Relaxed surfaces of CsS22Sc20 (Pmm2)

Miller indices refer to the conventional cell with roughly a = 3.7 Å, b = 36.2 Å, c = 6.3 Å. A slab's termination, or an adsorbate's site, needn't be the most stable one. Unless it was free, the lattice is the bulk crystal's, which may come from another functional.

A (010) slab (2 Cs, 44 S and 40 Sc atoms), relaxed in r2SCAN+rVV10:
86
Lattice="7.2647 0 0 3.6136 6.3022 0 0 0 52.8914" pbc="T T F"
Cs 10.873 6.299 8.472
S 1.824 1.057 10.919
S 5.427 1.057 10.919
S 3.616 4.183 10.919
S 7.249 4.2 10.886
Sc 3.625 2.1 12.295
Sc 7.257 2.118 12.264
Sc 5.447 5.242 12.264
Sc 9.048 5.242 12.266
S 0 0 13.878
S 5.44 3.151 13.887
S 9.07 3.151 13.887
S 7.245 6.301 13.887
Sc 5.448 1.05 15.386
Sc 1.813 1.05 15.386
Sc 3.621 4.204 15.386
Sc 7.253 4.202 15.383
S 3.629 2.102 16.992
S 7.261 2.102 16.994
S 5.435 5.254 16.994
S 9.068 5.254 16.994
Sc 1.814 1.051 18.566
Sc 5.446 1.051 18.566
Sc 3.62 4.201 18.566
Sc 7.253 4.202 18.567
S 5.438 3.151 20.146
S 9.07 3.151 20.146
S 7.245 6.301 20.146
S 10.877 6.302 20.146
Sc 1.814 1.051 21.713
Sc 5.446 1.051 21.713
Sc 3.62 4.201 21.713
Sc 7.253 4.202 21.713
S 3.628 2.102 23.29
S 7.261 2.102 23.291
S 5.435 5.253 23.291
S 9.068 5.253 23.291
Sc 1.814 1.051 24.87
Sc 5.446 1.051 24.869
Sc 3.62 4.202 24.869
Sc 7.253 4.202 24.87
S 5.438 3.15 26.446
S 9.07 3.15 26.446
S 7.245 6.301 26.446
S 10.877 6.302 26.446
Sc 1.814 1.051 28.022
Sc 5.446 1.051 28.022
Sc 3.62 4.202 28.022
Sc 7.253 4.202 28.022
S 3.629 2.102 29.601
S 7.261 2.102 29.601
S 5.435 5.253 29.601
S 9.068 5.253 29.601
Sc 1.814 1.051 31.179
Sc 5.446 1.05 31.179
Sc 3.62 4.202 31.179
Sc 7.253 4.202 31.179
S -0.001 -0.001 32.745
S 3.631 -0.001 32.745
S 1.806 3.15 32.745
S 5.438 3.15 32.745
Sc 1.814 1.051 34.325
Sc 5.446 1.05 34.325
Sc 3.62 4.202 34.325
Sc 7.253 4.202 34.325
S 3.629 2.103 35.898
S 7.26 2.103 35.898
S 5.435 5.253 35.898
S 9.068 5.253 35.9
Sc 1.814 1.051 37.508
Sc 5.446 1.052 37.506
Sc 3.622 4.201 37.506
Sc 7.252 4.201 37.506
S 0.001 0 39.004
S 3.631 0 39.005
S 1.806 3.15 39.005
S 5.439 3.151 39.013
Sc 3.609 2.091 40.625
Sc 7.273 2.091 40.627
Sc 5.431 5.269 40.627
Sc 9.064 5.251 40.597
S 1.81 1.049 42.006
S 5.442 1.032 41.972
S 3.602 4.208 41.972
S 7.263 4.208 41.972
Cs 5.433 3.148 44.419

A (001) slab (2 Cs, 44 S and 40 Sc atoms), relaxed in r2SCAN+rVV10 with the first 33 atoms held:
86
Lattice="3.6417 0 0 0 36.5114 0 0 0 30.992" pbc="T T F"
S 1.821 5.689 13.424
S 1.821 11.952 13.424
S 1.821 18.256 13.424
S 1.821 24.559 13.424
S 1.821 30.822 13.424
Sc 0 4.086 14.461
S 0 8.797 14.476
S 0 15.098 14.476
S 0 21.413 14.476
S 0 27.714 14.476
Sc 0 32.426 14.461
S 1.821 2.724 15.509
Sc 1.821 7.187 15.521
Sc 1.821 10.372 15.521
Sc 1.821 13.52 15.521
Sc 1.821 16.678 15.521
Sc 1.821 19.834 15.521
Sc 1.821 22.992 15.521
Sc 1.821 26.14 15.521
Sc 1.821 29.325 15.521
S 1.821 33.788 15.509
Cs 0 0 16.516
S 0 5.685 16.568
S 0 11.952 16.567
S 0 18.256 16.567
S 0 24.559 16.567
S 0 30.826 16.568
Sc 1.821 4.067 17.626
S 1.821 8.798 17.619
S 1.821 15.098 17.619
S 1.821 21.413 17.619
S 1.821 27.713 17.619
Sc 1.821 32.445 17.626
S 0 8.819 8.283
S 0 15.111 8.261
S 0 21.4 8.261
S 0 27.692 8.283
Sc 1.821 10.311 9.322
Sc 1.821 13.613 9.302
Sc 1.821 16.61 9.306
Sc 1.821 19.902 9.306
Sc 1.821 22.899 9.302
Sc 1.821 26.2 9.322
Sc 1.821 7.321 9.366
Sc 1.821 29.191 9.366
S 0 5.666 10.11
S 0 30.845 10.11
S 0 11.97 10.261
S 0 18.256 10.263
S 0 24.541 10.261
Sc 1.821 4.264 11.42
S 1.821 8.818 11.402
S 1.821 15.104 11.374
S 1.821 21.408 11.374
S 1.821 27.693 11.402
Sc 1.821 32.247 11.42
S 0 2.803 12.234
S 0 33.708 12.234
Sc 0 7.169 12.355
Sc 0 10.402 12.375
Sc 0 13.514 12.372
Sc 0 16.692 12.373
Sc 0 19.819 12.373
Sc 0 22.998 12.372
Sc 0 26.11 12.375
Sc 0 29.343 12.355
Sc 0 7.135 18.585
Sc 0 10.441 18.623
Sc 0 13.452 18.622
Sc 0 16.745 18.617
Sc 0 19.767 18.617
Sc 0 23.059 18.622
Sc 0 26.071 18.623
Sc 0 29.377 18.585
S 0 2.678 18.731
S 0 33.833 18.731
S 1.821 18.256 19.641
S 1.821 11.942 19.651
S 1.821 24.569 19.651
S 1.821 5.772 19.799
S 1.821 30.739 19.799
Sc 0 4.02 20.802
Sc 0 32.491 20.802
Cs 0 0 21.489
S 1.821 2.999 22.037
S 1.821 33.512 22.037

A (001) slab (2 Cs, 44 S and 40 Sc atoms), relaxed in r2SCAN+rVV10 with the first 43 atoms held:
86
Lattice="3.6417 0 0 0 36.5114 0 0 0 30.0017" pbc="T T F"
S 1.821 2.724 12.367
Sc 1.821 7.187 12.379
Sc 1.821 10.372 12.379
Sc 1.821 13.52 12.378
Sc 1.821 16.678 12.378
Sc 1.821 19.834 12.378
Sc 1.821 22.992 12.378
Sc 1.821 26.14 12.379
Sc 1.821 29.325 12.379
S 1.821 33.788 12.367
Cs 0 0 13.374
S 0 5.685 13.426
S 0 11.952 13.425
S 0 18.256 13.425
S 0 24.559 13.425
S 0 30.826 13.426
Sc 1.821 4.067 14.483
S 1.821 8.798 14.476
S 1.821 15.098 14.476
S 1.821 21.413 14.476
S 1.821 27.713 14.476
Sc 1.821 32.445 14.483
S 0 2.706 15.526
Sc 0 7.185 15.522
Sc 0 10.372 15.522
Sc 0 13.519 15.523
Sc 0 16.678 15.522
Sc 0 19.833 15.522
Sc 0 22.992 15.523
Sc 0 26.139 15.522
Sc 0 29.326 15.522
S 0 33.806 15.526
S 1.821 5.689 16.567
S 1.821 11.952 16.567
S 1.821 18.256 16.567
S 1.821 24.559 16.567
S 1.821 30.822 16.567
Sc 0 4.086 17.604
S 0 8.797 17.62
S 0 15.098 17.619
S 0 21.413 17.619
S 0 27.714 17.62
Sc 0 32.426 17.604
S 1.821 8.768 8.317
S 1.821 15.102 8.27
S 1.821 21.409 8.27
S 1.821 27.744 8.317
Sc 0 10.282 9.329
Sc 0 13.599 9.307
Sc 0 16.605 9.312
Sc 0 19.907 9.312
Sc 0 22.913 9.307
Sc 0 26.23 9.329
Sc 0 7.264 9.412
Sc 0 29.247 9.412
S 1.821 5.605 10.158
S 1.821 30.907 10.158
S 1.821 11.952 10.264
S 1.821 18.256 10.268
S 1.821 24.56 10.264
S 0 8.805 11.411
S 0 15.097 11.375
S 0 21.415 11.375
S 0 27.706 11.411
Sc 0 4.259 11.458
Sc 0 32.252 11.458
Sc 1.821 7.146 18.586
Sc 1.821 10.442 18.623
Sc 1.821 13.452 18.622
Sc 1.821 16.745 18.617
Sc 1.821 19.767 18.617
Sc 1.821 23.059 18.622
Sc 1.821 26.069 18.623
Sc 1.821 29.365 18.586
S 1.821 2.742 18.717
S 1.821 33.769 18.717
S 0 18.256 19.641
S 0 11.943 19.65
S 0 24.569 19.65
S 0 5.821 19.784
S 0 30.691 19.784
Cs 0 0 20.23
Sc 1.821 4.037 20.834
Sc 1.821 32.474 20.834
S 0 3.06 22.037
S 0 33.452 22.037

A (111) slab (4 Cs, 88 S and 80 Sc atoms), relaxed in r2SCAN+rVV10 with the first 103 atoms held:
172
Lattice="7.2647 0 0 1.8256 36.6471 0 0 0 32.1405" pbc="T T F"
Sc 1.829 4.142 12.502
Sc 5.442 4.161 12.493
Sc 3.641 16.797 12.536
Sc 7.272 16.796 12.535
S 1.827 30.983 12.705
S 5.458 30.979 12.704
Sc 3.641 19.94 12.807
Sc 7.272 19.941 12.807
S 1.822 8.856 12.905
S 5.456 8.855 12.906
Sc 3.641 23.088 13.079
Sc 7.272 23.087 13.078
Cs 7.22 0.002 13.168
Sc 3.641 26.223 13.349
Sc 7.272 26.224 13.349
S 1.822 15.132 13.447
S 5.455 15.132 13.447
Sc 3.64 29.398 13.623
Sc 7.272 29.397 13.623
S 3.632 5.668 13.682
S 7.266 5.664 13.683
S 1.822 21.424 13.99
S 5.455 21.424 13.99
S 7.262 33.844 14
S 3.643 33.861 14.01
S 3.632 11.908 14.221
S 7.265 11.908 14.221
S 1.818 2.605 14.475
S 5.436 2.624 14.469
S 1.822 27.701 14.532
S 5.456 27.701 14.532
S 3.632 18.188 14.763
S 7.265 18.188 14.763
Sc 1.815 7.068 14.859
Sc 5.447 7.069 14.859
Sc 1.829 32.414 14.942
Sc 5.442 32.397 14.929
Sc 1.815 10.243 15.133
Sc 5.447 10.243 15.132
S 3.632 24.468 15.305
S 7.265 24.468 15.305
Sc 1.815 13.379 15.404
Sc 5.446 13.379 15.403
Sc 3.616 3.89 15.632
Sc 7.268 3.871 15.641
Sc 1.815 16.526 15.675
Sc 5.446 16.526 15.675
S 3.632 30.708 15.844
S 7.266 30.712 15.845
Sc 1.815 19.669 15.946
Sc 5.446 19.67 15.946
S 3.63 8.584 16.045
S 7.262 8.585 16.045
Sc 1.815 22.817 16.218
Sc 5.446 22.816 16.217
Cs 7.22 36.378 16.307
Sc 1.815 25.952 16.489
Sc 5.447 25.953 16.488
S 3.63 14.861 16.587
S 7.262 14.861 16.586
S 1.807 5.397 16.822
S 5.44 5.393 16.822
Sc 1.815 29.127 16.763
Sc 5.447 29.126 16.762
S 3.63 21.153 17.13
S 7.262 21.153 17.129
S 1.818 33.59 17.15
S 5.436 33.573 17.14
S 1.806 11.637 17.36
S 5.439 11.637 17.361
S 7.257 2.334 17.615
S 3.611 2.353 17.608
S 3.63 27.431 17.672
S 7.262 27.43 17.671
S 1.806 17.917 17.902
S 5.439 17.917 17.903
Sc 3.621 6.799 17.998
Sc 7.254 6.797 17.998
Sc 3.616 32.126 18.069
Sc 7.268 32.143 18.081
Sc 3.621 9.972 18.272
Sc 7.254 9.972 18.272
S 1.806 24.198 18.444
S 5.439 24.197 18.445
Sc 3.621 13.108 18.542
Sc 7.254 13.108 18.543
Sc 1.791 3.619 18.771
Sc 5.442 3.6 18.781
Sc 3.621 16.255 18.814
Sc 7.254 16.255 18.815
S 1.807 30.437 18.983
S 5.44 30.441 18.984
Sc 3.621 19.399 19.085
Sc 7.254 19.399 19.086
S 1.804 8.313 19.185
S 5.436 8.314 19.184
Sc 3.621 22.545 19.357
Sc 7.254 22.546 19.358
Cs 5.395 36.107 19.447
Sc 3.621 25.682 19.628
Sc 7.254 25.681 19.628
S 1.804 14.59 19.726
S 5.436 14.59 19.726
S 1.843 3.527 7.976
S 5.427 3.534 7.973
Cs 3.636 0.398 8.834
Sc 7.268 4.324 9.268
Sc 3.635 4.414 9.284
S 1.813 6.069 10.49
S 5.458 6.072 10.487
S 5.456 33.766 10.5
S 1.822 33.962 10.675
S 1.821 12.154 11.144
S 5.453 12.154 11.144
S 3.638 2.931 11.286
S 7.264 2.918 11.301
S 1.823 18.446 11.706
S 5.456 18.446 11.705
Sc 7.274 32.816 11.746
Sc 3.636 7.293 11.791
Sc 7.269 7.295 11.794
Sc 3.637 32.83 11.764
Sc 3.637 10.575 12.043
Sc 7.269 10.575 12.043
S 1.823 24.742 12.247
S 5.456 24.743 12.247
Sc 3.637 13.576 12.288
Sc 7.269 13.576 12.288
Sc 3.623 28.897 19.937
Sc 7.257 28.898 19.936
S 3.62 4.951 20.113
S 7.25 4.957 20.112
S 1.806 20.884 20.224
S 5.438 20.885 20.224
S 3.625 33.263 20.428
S 7.252 33.272 20.43
S 3.621 11.354 20.528
S 7.253 11.354 20.528
S 1.807 27.163 20.732
S 5.439 27.164 20.732
Sc 1.807 6.574 20.993
Sc 5.432 6.574 20.993
S 3.621 17.643 21.057
S 7.254 17.643 21.057
Sc 1.807 31.677 21.102
Sc 5.439 31.673 21.104
Sc 1.803 9.607 21.354
Sc 5.437 9.607 21.354
Sc 1.805 12.911 21.644
Sc 5.437 12.911 21.644
S 3.622 23.92 21.593
S 7.254 23.92 21.593
Sc 1.805 15.919 21.895
Sc 5.437 15.919 21.895
S 3.62 7.989 22.211
S 7.252 7.987 22.21
Sc 1.805 19.205 22.154
Sc 5.438 19.205 22.153
S 3.622 30.214 22.295
S 7.257 30.215 22.296
Sc 1.806 22.199 22.411
Sc 5.438 22.199 22.411
Sc 1.806 25.496 22.672
Sc 5.438 25.497 22.672
S 3.621 14.329 22.801
S 7.253 14.329 22.801
Sc 1.807 28.495 22.878
Sc 5.439 28.496 22.878
S 3.622 20.615 23.321
S 7.254 20.615 23.321
S 3.623 26.901 23.832
S 7.255 26.901 23.831

A (121) slab (4 Cs, 88 S and 80 Sc atoms), relaxed in r2SCAN+rVV10 with the first 92 atoms held:
172
Lattice="7.2647 0 0 -3.6136 37.0513 0 0 0 31.5143" pbc="T T F"
S 0.019 31.445 12.465
S 3.652 31.449 12.466
Sc 0.008 7.439 12.586
Sc 3.64 7.438 12.586
Sc -1.798 26.651 12.705
Sc 1.833 26.652 12.704
S 0.016 21.816 12.937
S 3.648 21.816 12.937
Sc 1.829 4.185 13.095
Sc 5.442 4.206 13.087
Sc 0.007 10.578 13.128
Sc 3.641 10.578 13.128
Sc -1.799 29.792 13.247
Sc 1.833 29.791 13.246
Cs 7.22 0.004 13.407
S -1.807 18.526 13.433
S 1.825 18.526 13.433
Sc 0.007 13.68 13.663
Sc 3.641 13.679 13.663
S 1.822 8.848 13.896
S 5.456 8.848 13.896
S 0.016 28.024 14.009
S 3.648 28.024 14.008
S -1.796 34.206 14.01
S 1.823 34.189 13.999
Sc 0.007 16.792 14.2
Sc 3.641 16.792 14.201
S 0.001 5.602 14.4
S 3.632 5.606 14.4
S -1.807 24.738 14.505
S 1.826 24.737 14.505
Sc 0.007 19.902 14.737
Sc 3.641 19.901 14.737
Sc 0.003 32.669 14.802
Sc 3.654 32.686 14.816
S 1.818 2.487 14.931
S 5.436 2.506 14.926
S 1.822 15.056 14.968
S 5.455 15.056 14.968
Sc 0.007 23.014 15.274
Sc 3.641 23.014 15.275
S 0 11.778 15.466
S 3.632 11.778 15.466
S -1.807 30.909 15.57
S 1.827 30.913 15.572
Sc 1.815 6.902 15.691
Sc 5.447 6.903 15.691
Sc 0.007 26.116 15.81
Sc 3.641 26.115 15.81
S -1.81 21.28 16.042
S 1.822 21.28 16.042
Sc 0.003 3.649 16.2
Sc 3.616 3.67 16.192
Sc 1.815 10.042 16.233
Sc 5.447 10.042 16.233
Sc 0.008 29.255 16.351
Sc 3.64 29.256 16.352
S 0 17.99 16.538
S 3.632 17.99 16.538
Cs 1.781 36.52 16.513
Sc 1.815 13.143 16.769
Sc 5.446 13.144 16.768
S -0.003 8.312 17.001
S 3.63 8.312 17.002
S -1.809 27.488 17.114
S 1.822 27.488 17.113
S -0.003 33.653 17.105
S 3.643 33.67 17.116
Sc 1.815 16.256 17.306
Sc 5.446 16.256 17.305
S 1.807 5.07 17.506
S 5.44 5.066 17.506
S 0 24.201 17.61
S 3.632 24.202 17.61
Sc -1.818 19.366 17.842
Sc 1.815 19.365 17.843
Sc -1.823 32.133 17.908
Sc 1.829 32.15 17.922
S -0.008 1.951 18.036
S 3.611 1.97 18.031
S -0.003 14.52 18.073
S 3.63 14.52 18.073
Sc -1.818 22.478 18.379
Sc 1.815 22.478 18.38
S 1.806 11.242 18.571
S 5.439 11.242 18.571
S 0.001 30.377 18.677
S 3.632 30.373 18.675
Sc -0.011 6.366 18.796
Sc 3.621 6.367 18.796
Sc -1.818 25.58 18.915
Sc 1.815 25.579 18.915
S 0.006 6.873 8.211
S 3.637 6.905 8.199
S 1.839 3.523 8.523
S 5.433 3.52 8.525
Cs 3.63 0.604 9.219
S 0.008 12.845 9.348
S 3.64 12.845 9.347
Sc 1.816 7.861 9.469
Sc 5.46 7.864 9.466
Sc 0.004 4.569 9.598
Sc 3.636 4.641 9.603
Sc 1.824 11.199 10.118
Sc 5.456 11.199 10.117
S 0.011 19.062 10.4
S 3.644 19.062 10.4
S 0.016 34.321 10.462
Sc 1.824 14.146 10.626
Sc 5.456 14.146 10.626
S 3.647 34.589 10.704
S 0.007 9.416 10.779
S 3.639 9.416 10.779
Sc 1.826 17.4 11.155
Sc 5.458 17.401 11.155
S 1.822 6.161 11.283
S 5.455 6.165 11.279
S 0.016 25.291 11.47
S 3.648 25.292 11.47
Sc -1.803 20.374 11.674
Sc 1.829 20.374 11.674
Sc 1.841 33.344 11.665
Sc -1.809 33.357 11.684
S 0 3.152 11.78
S 3.638 3.16 11.765
S 0.009 15.607 11.849
S 3.641 15.607 11.849
Sc -1.801 23.635 12.226
Sc 1.831 23.635 12.225
S 1.823 12.312 12.407
S 5.456 12.311 12.407
Sc 1.793 3.279 19.14
Sc 5.443 3.269 19.136
S -0.001 20.748 19.102
S 3.631 20.748 19.103
Sc -0.008 9.432 19.275
Sc 3.624 9.432 19.275
Sc -1.819 28.75 19.495
Sc 1.814 28.752 19.498
S 1.813 17.446 19.656
S 5.446 17.446 19.656
Cs -0.434 35.827 19.723
Sc -0.007 12.679 19.835
Sc 3.626 12.679 19.835
S 1.807 7.798 20.01
S 5.44 7.798 20.009
S -0.003 26.956 20.144
S 3.63 26.955 20.145
Sc -0.004 15.656 20.348
Sc 3.628 15.656 20.348
S -1.854 32.999 20.382
S 1.785 33.058 20.367
S -1.82 23.652 20.721
S 1.812 23.653 20.721
Sc -0.003 18.907 20.883
Sc 3.63 18.907 20.884
Sc -0.009 31.391 20.906
Sc 3.591 31.389 20.907
S 1.811 13.992 21.112
S 5.443 13.992 21.112
Sc -0.003 21.869 21.394
Sc 3.629 21.869 21.394
Sc -0.005 25.123 21.935
Sc 3.627 25.123 21.935
S -1.832 29.843 21.962
S 1.8 29.843 21.972
S -1.819 20.212 22.166
S 1.813 20.212 22.166
Sc -0.012 28.086 22.402
Sc 3.622 28.086 22.402
S -1.824 26.416 23.216
S 1.808 26.417 23.214

A (012) slab (4 Cs, 88 S and 80 Sc atoms), relaxed in r2SCAN+rVV10 with the first 103 atoms held:
172
Lattice="3.6417 0 0 0 73.2929 0 0 0 32.0963" pbc="T T F"
S 1.821 15.133 12.403
S 0 51.779 12.404
Sc 0 26.223 12.499
Sc 1.821 62.87 12.498
Cs 0 -0.004 12.6
Sc 0 23.088 12.769
Sc 1.821 59.733 12.768
S 1.821 8.856 12.944
S 0 45.502 12.945
Sc 0 19.94 13.04
Sc 1.821 56.587 13.039
S 1.821 30.978 13.139
S 0 67.629 13.14
Sc 0 16.796 13.31
Sc 0 40.806 13.333
Sc 1.821 53.442 13.309
Sc 1.821 4.143 13.357
Sc 0 13.649 13.582
Sc 1.821 50.296 13.58
S 1.821 24.738 13.676
S 0 61.385 13.676
Sc 0 10.514 13.851
Sc 1.821 47.16 13.85
Sc 0 32.665 14.034
Sc 0 7.339 14.124
Sc 1.821 43.986 14.124
Sc 1.821 69.332 14.054
S 1.821 18.458 14.216
S 0 55.104 14.216
S 0 2.876 14.512
S 0 27.972 14.454
S 1.821 39.539 14.494
S 1.821 64.617 14.453
S 1.821 12.177 14.757
S 0 48.824 14.757
S 0 21.694 14.994
S 1.821 34.111 14.962
S 1.821 58.341 14.993
S 0 70.777 14.976
S 1.821 5.938 15.294
S 0 42.58 15.296
Sc 1.821 29.666 15.357
Sc 0 66.314 15.357
S 0 15.402 15.535
S 1.821 52.049 15.535
Sc 1.821 26.493 15.629
Sc 0 63.139 15.63
Cs 0 36.912 15.731
Sc 1.821 23.356 15.899
Sc 0 60.003 15.9
S 0 9.125 16.076
S 1.821 45.772 16.075
Sc 1.821 20.21 16.17
Sc 0 56.856 16.171
S 0 31.252 16.271
S 1.821 67.894 16.27
Sc 1.821 17.066 16.441
Sc 0 53.712 16.442
Sc 0 4.429 16.464
Sc 1.821 41.059 16.488
Sc 1.821 13.919 16.711
Sc 0 50.565 16.713
S 0 25.008 16.807
S 1.821 61.654 16.807
Sc 1.821 10.783 16.982
Sc 0 47.43 16.983
Sc 1.821 32.955 17.186
Sc 0 69.581 17.165
Sc 1.821 7.609 17.255
S 0 18.728 17.348
Sc 0 44.255 17.256
S 1.821 55.374 17.347
S 1.821 3.162 17.626
S 1.821 28.24 17.584
S 0 39.792 17.643
S 0 64.888 17.585
S 0 12.447 17.889
S 1.821 49.093 17.888
S 1.821 21.964 18.125
S 0 34.401 18.108
S 0 58.61 18.125
S 1.821 71.027 18.093
S 0 6.204 18.427
S 1.821 42.854 18.425
Sc 0 29.937 18.488
Sc 1.821 66.582 18.488
S 1.821 15.672 18.666
S 0 52.318 18.667
Sc 0 26.762 18.762
Sc 1.821 63.409 18.761
Cs 0 0.535 18.863
Sc 0 23.627 19.032
Sc 1.821 60.272 19.03
S 1.821 9.395 19.206
S 0 46.041 19.207
Sc 0 20.479 19.303
Sc 1.821 57.126 19.302
S 1.821 31.517 19.401
S 0 68.168 19.402
Sc 1.821 4.682 19.619
Sc 0 17.336 19.573
Sc 0 41.345 19.596
Sc 1.821 53.982 19.572
S 0 27.426 8.289
S 1.821 64.101 8.306
S 0 21.154 8.808
S 1.821 57.806 8.809
Sc 1.821 29.016 9.236
S 0 14.871 9.329
S 1.821 51.519 9.329
Sc 0 65.7 9.26
Sc 1.821 26.029 9.453
Sc 0 62.694 9.458
Sc 1.821 22.737 9.716
Sc 0 59.39 9.717
S 0 30.73 9.829
S 1.821 67.419 9.832
S 0 8.533 9.916
S 1.821 45.183 9.914
Sc 1.821 19.746 9.973
Sc 0 56.396 9.973
Sc 1.821 16.46 10.233
Sc 0 53.108 10.234
Sc 1.821 13.454 10.483
S 0 24.458 10.532
Sc 0 50.102 10.484
S 1.821 61.112 10.53
Sc 1.821 10.15 10.771
Sc 0 46.796 10.772
Sc 1.821 32.226 11.02
Sc 0 68.854 11.016
Sc 1.821 7.122 11.132
S 0 18.184 11.067
Sc 0 43.766 11.127
S 1.821 54.832 11.065
S 1.821 27.701 11.392
S 0 64.356 11.4
S 0 11.896 11.595
S 1.821 48.543 11.593
S 0 33.762 11.704
S 1.821 70.501 11.671
S 1.821 21.425 11.905
S 0 58.074 11.903
S 0 5.507 12.014
S 1.821 42.158 12.018
Sc 0 29.425 12.196
Sc 1.821 66.098 12.182
Sc 0 14.114 19.821
Sc 1.821 50.759 19.823
S 1.821 25.281 19.862
S 0 61.927 19.86
Sc 0 11.116 20.067
Sc 1.821 47.758 20.067
Sc 0 7.831 20.317
Sc 0 33.343 20.319
Sc 1.821 44.464 20.325
S 1.821 18.984 20.402
S 0 55.631 20.4
Sc 1.821 70.012 20.355
S 0 3.493 20.827
S 1.821 40.058 20.769
S 1.821 12.694 20.962
S 0 49.337 20.964
S 0 71.144 21.393
S 1.821 34.418 21.513
S 1.821 6.627 21.574
S 0 43.213 21.631
Cs 0 37.422 22.115
Sc 1.821 41.483 22.793
Sc 0 4.947 22.9
S 0 40.524 24.018
S 1.821 4.42 24.299
